Relaxed structures: I4/mmm Na4OI2(001) on P-3m1 AgScSe2(10-10)

6 cells of Na4OI2(001) on 5 of AgScSe2(10-10), with [1-10] along [0001]; the film is strained by +1.3% and −0.5% in the plane and +0.0% along its normal. The learned potential PET-MAD placed the film on the substrate, for up to three pairs of terminations. DFT then relaxed up to 6 Å on each side of the interface, with the rest of the substrate held and the rest of the film rigid, and the same atoms of each slab alone.

The interface (35 Ag, 36 I, 72 Na, 18 O, 35 Sc and 70 Se atoms), relaxed in r2SCAN+rVV10:
266
Lattice="0 6.591 0 -19.4254 0 0 0 0 60.48" pbc="T T F"
Se -17.483 1.601 7.298
Se -13.598 1.601 7.298
Se -9.712 1.601 7.298
Se -5.827 1.601 7.298
Se -1.942 1.601 7.298
Sc -15.542 2.927 8.481
Sc -11.656 2.927 8.481
Sc -7.771 2.927 8.481
Sc -3.886 2.927 8.481
Sc -0.001 2.927 8.481
Ag -15.544 6.527 8.538
Ag -11.659 6.527 8.538
Ag -7.774 6.527 8.538
Ag -3.889 6.527 8.538
Ag -0.004 6.527 8.538
Se -17.485 4.685 9.393
Se -13.6 4.685 9.393
Se -9.715 4.685 9.393
Se -5.83 4.685 9.393
Se -1.944 4.685 9.393
Se -15.54 1.694 10.777
Se -11.655 1.694 10.777
Se -7.77 1.694 10.777
Se -3.885 1.694 10.777
Se 0 1.694 10.777
Ag -17.485 6.482 11.716
Ag -13.6 6.482 11.716
Ag -9.715 6.482 11.716
Ag -5.83 6.482 11.716
Ag -1.945 6.482 11.716
Sc -17.483 3.292 11.777
Sc -13.598 3.292 11.777
Sc -9.713 3.292 11.777
Sc -5.828 3.292 11.777
Sc -1.943 3.292 11.777
Se -15.54 4.833 12.889
Se -11.655 4.833 12.889
Se -7.77 4.833 12.889
Se -3.885 4.833 12.889
Se 0 4.833 12.889
Se -17.483 1.758 14.011
Se -13.598 1.758 14.011
Se -9.713 1.758 14.011
Se -5.828 1.758 14.011
Se -1.942 1.758 14.011
Ag -15.54 0 15.133
Ag -11.655 0 15.133
Ag -7.77 0 15.133
Ag -3.885 0 15.133
Ag 0 0 15.133
Sc -15.54 3.295 15.133
Sc -11.655 3.295 15.133
Sc -7.77 3.295 15.133
Sc -3.885 3.295 15.133
Sc 0 3.295 15.133
Se -17.483 4.833 16.254
Se -13.598 4.833 16.254
Se -9.713 4.833 16.254
Se -5.828 4.833 16.254
Se -1.942 4.833 16.254
Se -15.54 1.758 17.376
Se -11.655 1.758 17.376
Se -7.77 1.758 17.376
Se -3.885 1.758 17.376
Se 0 1.758 17.376
Ag -17.483 0 18.497
Ag -13.598 0 18.497
Ag -9.713 0 18.497
Ag -5.828 0 18.497
Ag -1.942 0 18.497
Sc -17.483 3.295 18.497
Sc -13.598 3.295 18.497
Sc -9.713 3.295 18.497
Sc -5.828 3.295 18.497
Sc -1.942 3.295 18.497
Se -15.54 4.833 19.619
Se -11.655 4.833 19.619
Se -7.77 4.833 19.619
Se -3.885 4.833 19.619
Se 0 4.833 19.619
Se -17.483 1.758 20.74
Se -13.598 1.758 20.74
Se -9.713 1.758 20.74
Se -5.828 1.758 20.74
Se -1.942 1.758 20.74
Ag -15.54 0 21.862
Ag -11.655 0 21.862
Ag -7.77 0 21.862
Ag -3.885 0 21.862
Ag 0 0 21.862
Sc -15.54 3.295 21.862
Sc -11.655 3.295 21.862
Sc -7.77 3.295 21.862
Sc -3.885 3.295 21.862
Sc 0 3.295 21.862
Se -17.483 4.833 22.983
Se -13.598 4.833 22.983
Se -9.713 4.833 22.983
Se -5.828 4.833 22.983
Se -1.942 4.833 22.983
Se -15.54 1.758 24.105
Se -11.655 1.758 24.105
Se -7.77 1.758 24.105
Se -3.885 1.758 24.105
Se 0 1.758 24.105
Sc -17.486 3.3 25.195
Sc -13.591 3.317 25.19
Sc -9.718 3.318 25.19
Sc -5.825 3.301 25.194
Sc -1.942 3.316 25.191
Ag -17.473 0.115 25.335
Ag -5.837 0.118 25.342
Ag -13.635 0.128 25.354
Ag -9.678 0.13 25.355
Ag -1.943 0.122 25.357
Se -19.413 4.907 26.194
Se -15.552 4.876 26.231
Se -11.656 4.948 26.158
Se -7.758 4.879 26.228
Se -3.897 4.906 26.195
Se -17.483 1.86 27.589
Se -13.572 1.925 27.591
Se -9.735 1.927 27.591
Se -5.826 1.862 27.59
Se -1.941 1.915 27.585
Sc -11.653 3.734 28.429
Ag -15.584 0.083 28.481
Ag -7.71 0.084 28.488
Sc -15.509 3.61 28.526
Sc -7.802 3.615 28.524
Sc -3.839 3.656 28.468
Sc -0.042 3.657 28.465
Ag -19.313 0.113 28.58
Ag -3.988 0.113 28.567
Ag -11.656 0.194 28.596
Se -1.94 5.168 29.538
Se -13.594 5.084 29.58
Se -9.714 5.098 29.576
Se -17.496 4.834 29.679
Se -5.813 4.831 29.679
I -11.692 0.179 32.611
I -14.96 3.238 32.595
I -8.425 3.238 32.6
I -18.205 0.217 32.684
I -5.188 0.216 32.693
I -1.986 3.25 32.696
Na -18.166 3.475 32.809
Na -11.695 3.451 32.824
Na -5.222 3.473 32.81
Na -14.933 6.579 32.799
Na -8.456 6.579 32.799
Na -1.983 6.583 32.805
Na -16.558 1.728 35.037
Na -13.314 1.72 35.035
Na -10.075 1.72 35.035
Na -6.832 1.728 35.04
Na -0.365 1.731 35.048
O -14.93 0.057 35.05
O -8.46 0.056 35.052
O -1.982 0.058 35.066
Na -3.6 1.73 35.05
O -18.165 3.404 35.062
O -11.695 3.392 35.055
O -5.224 3.403 35.064
Na -16.561 5.034 35.081
Na -13.315 5.022 35.079
Na -10.075 5.023 35.08
Na -6.829 5.034 35.08
Na -3.6 5.027 35.082
Na -0.365 5.026 35.081
Na -14.932 0.081 37.316
Na -8.457 0.081 37.316
Na -1.982 0.081 37.316
Na -18.17 3.377 37.316
Na -11.695 3.377 37.316
Na -5.22 3.377 37.316
I -18.17 0.081 37.463
I -11.695 0.081 37.463
I -5.22 0.081 37.463
I -14.932 3.377 37.463
I -8.457 3.377 37.463
I -1.982 3.377 37.463
I -14.932 0.081 40.532
I -8.457 0.081 40.532
I -1.982 0.081 40.532
I -18.17 3.377 40.532
I -11.695 3.377 40.532
I -5.22 3.377 40.532
Na -18.17 0.081 40.68
Na -11.695 0.081 40.68
Na -5.22 0.081 40.68
Na -14.932 3.377 40.68
Na -8.457 3.377 40.68
Na -1.982 3.377 40.68
O -18.17 0.081 42.935
O -11.695 0.081 42.935
O -5.22 0.081 42.935
Na -16.551 1.729 42.935
Na -13.314 1.729 42.935
Na -10.076 1.729 42.935
Na -6.838 1.729 42.935
Na -3.601 1.729 42.935
Na -0.363 1.729 42.935
O -14.932 3.377 42.935
O -8.457 3.377 42.935
O -1.982 3.377 42.935
Na -16.551 5.024 42.935
Na -13.314 5.024 42.935
Na -10.076 5.024 42.935
Na -6.838 5.024 42.935
Na -3.601 5.024 42.935
Na -0.363 5.024 42.935
Na -18.17 0.081 45.191
Na -11.695 0.081 45.191
Na -5.22 0.081 45.191
Na -14.932 3.377 45.191
Na -8.457 3.377 45.191
Na -1.982 3.377 45.191
I -14.932 0.081 45.339
I -8.457 0.081 45.339
I -1.982 0.081 45.339
I -18.17 3.377 45.339
I -11.695 3.377 45.339
I -5.22 3.377 45.339
I -18.17 0.081 48.408
I -11.695 0.081 48.408
I -5.22 0.081 48.408
I -14.932 3.377 48.408
I -8.457 3.377 48.408
I -1.982 3.377 48.408
Na -14.932 0.081 48.555
Na -8.457 0.081 48.555
Na -1.982 0.081 48.555
Na -18.17 3.377 48.555
Na -11.695 3.377 48.555
Na -5.22 3.377 48.555
O -14.927 0.084 50.799
O -8.452 0.084 50.799
O -1.977 0.084 50.799
Na -16.542 1.733 50.806
Na -13.314 1.731 50.802
Na -10.067 1.733 50.806
Na -6.839 1.731 50.802
Na -3.592 1.733 50.806
Na -0.364 1.731 50.802
O -18.165 3.379 50.799
O -11.69 3.379 50.799
O -5.214 3.379 50.799
Na -16.552 5.027 50.802
Na -13.304 5.029 50.806
Na -10.076 5.027 50.802
Na -6.829 5.029 50.806
Na -3.601 5.027 50.802
Na -0.354 5.029 50.806
Na -14.931 0.077 53.033
Na -8.455 0.077 53.033
Na -1.98 0.077 53.033
Na -18.168 3.372 53.033
Na -11.693 3.372 53.033
Na -5.218 3.372 53.033
I -18.171 0.079 53.22
I -11.696 0.079 53.22
I -5.221 0.079 53.22
I -14.933 3.374 53.22
I -8.458 3.374 53.22
I -1.983 3.374 53.22

The strained slab of I4/mmm Na4OI2(001) alone (36 I, 72 Na and 18 O atoms), relaxed in r2SCAN+rVV10:
126
Lattice="0 6.591 0 -19.4254 0 0 0 0 33.6" pbc="T T F"
I -18.17 0.083 6.516
I -11.695 0.083 6.516
I -5.22 0.083 6.516
I -14.933 3.379 6.516
I -8.458 3.379 6.516
I -1.983 3.379 6.516
Na -14.933 0.082 6.705
Na -8.458 0.082 6.705
Na -1.983 0.082 6.705
Na -18.171 3.378 6.705
Na -11.696 3.378 6.705
Na -5.221 3.378 6.705
O -14.933 0.086 8.937
O -8.457 0.086 8.937
O -1.982 0.086 8.937
Na -16.554 1.731 8.935
Na -13.314 1.733 8.934
Na -10.079 1.731 8.935
Na -6.839 1.733 8.934
Na -3.604 1.731 8.935
Na -0.363 1.733 8.934
O -18.17 3.381 8.937
O -11.695 3.381 8.937
O -5.22 3.381 8.937
Na -16.551 5.029 8.934
Na -13.316 5.027 8.935
Na -10.076 5.029 8.934
Na -6.841 5.027 8.935
Na -3.601 5.029 8.934
Na -0.366 5.027 8.935
Na -14.934 0.084 11.18
Na -8.459 0.084 11.18
Na -1.984 0.084 11.18
Na -18.172 3.38 11.18
Na -11.697 3.38 11.18
Na -5.221 3.38 11.18
I -18.172 0.084 11.327
I -11.697 0.084 11.327
I -5.221 0.084 11.327
I -14.934 3.38 11.327
I -8.459 3.38 11.327
I -1.984 3.38 11.327
I -14.934 0.084 14.396
I -8.459 0.084 14.396
I -1.984 0.084 14.396
I -18.172 3.38 14.396
I -11.697 3.38 14.396
I -5.221 3.38 14.396
Na -18.172 0.084 14.544
Na -11.697 0.084 14.544
Na -5.221 0.084 14.544
Na -14.934 3.38 14.544
Na -8.459 3.38 14.544
Na -1.984 3.38 14.544
O -18.172 0.084 16.799
O -11.697 0.084 16.799
O -5.221 0.084 16.799
Na -16.553 1.732 16.799
Na -13.315 1.732 16.799
Na -10.078 1.732 16.799
Na -6.84 1.732 16.799
Na -3.603 1.732 16.799
Na -0.365 1.732 16.799
O -14.934 3.38 16.799
O -8.459 3.38 16.799
O -1.984 3.38 16.799
Na -16.553 5.027 16.799
Na -13.315 5.027 16.799
Na -10.078 5.027 16.799
Na -6.84 5.027 16.799
Na -3.603 5.027 16.799
Na -0.365 5.027 16.799
Na -18.172 0.084 19.055
Na -11.697 0.084 19.055
Na -5.221 0.084 19.055
Na -14.934 3.38 19.055
Na -8.459 3.38 19.055
Na -1.984 3.38 19.055
I -14.934 0.084 19.203
I -8.459 0.084 19.203
I -1.984 0.084 19.203
I -18.172 3.38 19.203
I -11.697 3.38 19.203
I -5.221 3.38 19.203
I -18.172 0.084 22.272
I -11.697 0.084 22.272
I -5.221 0.084 22.272
I -14.934 3.38 22.272
I -8.459 3.38 22.272
I -1.984 3.38 22.272
Na -14.934 0.084 22.419
Na -8.459 0.084 22.419
Na -1.984 0.084 22.419
Na -18.172 3.38 22.419
Na -11.697 3.38 22.419
Na -5.221 3.38 22.419
O -14.929 0.087 24.663
O -8.454 0.087 24.663
O -1.978 0.087 24.663
Na -16.544 1.736 24.669
Na -13.316 1.734 24.666
Na -10.069 1.736 24.669
Na -6.84 1.734 24.666
Na -3.594 1.736 24.669
Na -0.365 1.734 24.666
O -18.166 3.382 24.663
O -11.691 3.382 24.663
O -5.216 3.382 24.663
Na -16.553 5.03 24.666
Na -13.306 5.032 24.669
Na -10.078 5.03 24.666
Na -6.831 5.032 24.669
Na -3.603 5.03 24.666
Na -0.356 5.032 24.669
Na -14.932 0.08 26.897
Na -8.457 0.08 26.897
Na -1.982 0.08 26.897
Na -18.17 3.375 26.897
Na -11.695 3.375 26.897
Na -5.22 3.375 26.897
I -18.172 0.082 27.084
I -11.697 0.082 27.084
I -5.222 0.082 27.084
I -14.935 3.377 27.084
I -8.46 3.377 27.084
I -1.985 3.377 27.084
